Crystal record: CsTcF6 (Fm-3m)

This crystal was derived from LiTcF6 (R-3; itself a constructed crystal) by replacing Li by Cs.

Method
The geometry is from r2SCAN (our DFT code, 500 eV cutoff) under symmetry constraints. Values from PBEsol (our DFT code), the machine-learned potential SevenNet-0 and MS1 (VASP) follow a separate relaxation.

Computing times, on virtual CPUs of a shared AMD EPYC server
Method | k-points | One run
r2SCAN (our DFT code) | 7×7×7 | 29 s on 1 CPU
r2SCAN (VASP) | 7×7×7 | not given
PBEsol (our DFT code) | 7×7×7 | 18 s on 1 CPU
MS1 (VASP) | 7×7×7 | not given
rSCAN (VASP) | 7×7×7 | not given
SevenNet-0 | n/a | under 1 s on 1 CPU
One run is the wall time to compute the 8-atom cell from scratch, at fixed geometry with those k-points, plus any analysis of its bands, orbitals and charges, which differs between methods.

MS1 is a meta-GGA “made simple”, with one fitted parameter. The density of states is a broadened average over interpolated bands, and can be 20% or more from the value at the Fermi level itself.

Structure
Cubic, Fm-3m (No. 225), with a = 9.762 Å
Cs 4a (0, 0, 0)
F 24e (0, 0, 0.308)
Tc 4b (0, 0, 1/2)

Stability
At 0 K, r2SCAN finds a vibration that is very soft or unstable, though PBEsol finds no imaginary vibration at the zone centre.

Properties
Property | r2SCAN | PBEsol | SevenNet-0 | MS1
Formation energy (eV/atom) | −2.453 | −2.308 | −2.347 | −2.228
Volume per atom (Å³) | 29.08 | 28.45 | 29.79 | 29.22
Bulk modulus (GPa) | n/a | 11 | 11 | n/a
Density of states at E_F (states/eV per atom) | 2.09 | 2.08 | n/a | 2.09
Shear modulus (GPa) | n/a | 3 | 3 | n/a
Highest phonon at Γ (cm⁻¹) | 667 | 656 | 581 | n/a

It has no band gap in r2SCAN, and the states at the Fermi level are mainly Tc d and F p. The hybrid HSE06 in our DFT code has no result, as its electronic state failed the program's own checks. The hybrid HSE06 in the program VASP has no result, as it failed a test of convergence.